Relaxed structures: P212121 BaGeO3(001) on P42/mnm TiO2(100)

1 cell of BaGeO3(001) on 2 of TiO2(100), with [100] along [010]; the film is strained by +3.8% and −0.1% in the plane and −1.1% along its normal. The learned potential PET-MAD placed the film on the substrate, for up to three pairs of terminations. DFT then relaxed up to 6 Å on each side of the interface, with the rest of the substrate held and the rest of the film rigid, and the same atoms of each slab alone.

The interface (6 Ba, 6 Ge, 50 O and 16 Ti atoms), relaxed in r2SCAN+rVV10:
78
Lattice="0 4.5875 0 -5.9148 0 0 0 0 50.4" pbc="T T F"
O -2.959 1.715 7.132
O -0.002 1.715 7.132
Ti -4.44 2.211 8.107
Ti -1.482 2.211 8.107
O -5.912 3.413 8.888
O -2.955 3.413 8.888
O -4.435 1.005 9.475
O -1.478 1.005 9.475
Ti -2.967 4.555 10.348
Ti -0.01 4.555 10.348
O -4.437 3.74 11.243
O -1.479 3.74 11.243
O -2.957 1.45 11.757
O 0.001 1.45 11.757
Ti -4.436 2.294 12.662
Ti -1.479 2.294 12.662
O -2.957 3.192 13.56
O 0 3.192 13.56
O -4.436 0.898 14.058
O -1.479 0.898 14.058
Ti -2.957 0 14.956
Ti 0 0 14.956
O -4.436 3.689 15.854
O -1.479 3.689 15.854
O -2.957 1.396 16.351
O 0 1.396 16.351
Ti -4.436 2.294 17.249
Ti -1.479 2.294 17.249
O -2.957 3.192 18.147
O 0 3.192 18.147
O -4.436 0.898 18.645
O -1.479 0.898 18.645
Ti -2.957 0 19.543
Ti 0 0 19.543
O -4.425 3.694 20.418
O -1.489 3.681 20.404
O -5.913 1.355 21
O -2.962 1.402 20.988
Ti -1.438 2.24 21.783
Ti -4.29 2.387 21.936
O -0.008 3.322 22.585
O -2.924 3.323 22.724
O -1.502 1.12 23.36
O -4.435 1.164 23.417
Ti -5.909 4.564 23.867
Ti -2.926 0.086 24.398
O -4.495 3.774 24.855
O -1.329 3.929 25.07
O -3.137 1.05 26.103
Ba -5.431 2.9 26.973
Ge -2.308 0.505 27.527
O -0.6 0.693 27.709
O -2.652 3.36 27.828
O -3.066 1.066 29.062
Ge -3.11 2.82 29.488
O -4.785 3.107 29.788
Ba -0.198 0.738 30.394
O -1.927 3.11 30.713
O -4.754 0.94 32.639
Ba -3.005 3.288 33.126
O -1.662 0.915 33.747
Ge -5.882 1.233 33.911
O -5.739 3.011 34.222
O -5.34 0.721 35.552
Ge -5.21 3.534 35.864
O -3.506 3.281 36.033
Ba -2.166 1.024 36.644
O -0.416 3.174 37.127
O -3.376 0.843 38.962
Ba -5.113 3.002 39.458
O -0.563 0.761 40.14
Ge -2.279 0.481 40.243
O -2.47 3.298 40.498
O -2.816 1.005 41.874
Ge -2.864 2.799 42.208
O -4.555 3.082 42.433
Ba -0.055 0.726 42.882
O -1.541 3.096 43.25

The strained slab of P212121 BaGeO3(001) alone (6 Ba, 6 Ge and 18 O atoms), relaxed in r2SCAN+rVV10:
30
Lattice="0 4.5875 0 -5.9148 0 0 0 0 30.24" pbc="T T F"
O -3.612 0.811 6.745
Ba -5.112 3.031 7.142
O -0.608 0.793 7.588
Ge -2.302 0.512 7.804
O -2.358 3.307 8.14
O -2.709 1.01 9.508
Ge -2.895 2.78 9.772
O -4.609 3.064 9.874
Ba -0.062 0.714 10.553
O -1.787 3.138 11.046
O -4.76 0.957 12.873
Ba -3.011 3.305 13.36
O -1.669 0.932 13.981
Ge -5.888 1.25 14.145
O -5.746 3.027 14.456
O -5.346 0.738 15.786
Ge -5.217 3.55 16.098
O -3.512 3.297 16.267
Ba -2.172 1.041 16.878
O -0.422 3.191 17.361
O -3.383 0.86 19.196
Ba -5.119 3.018 19.692
O -0.569 0.777 20.374
Ge -2.285 0.498 20.477
O -2.476 3.315 20.732
O -2.822 1.022 22.108
Ge -2.87 2.816 22.442
O -4.561 3.098 22.667
Ba -0.061 0.743 23.116
O -1.547 3.113 23.485
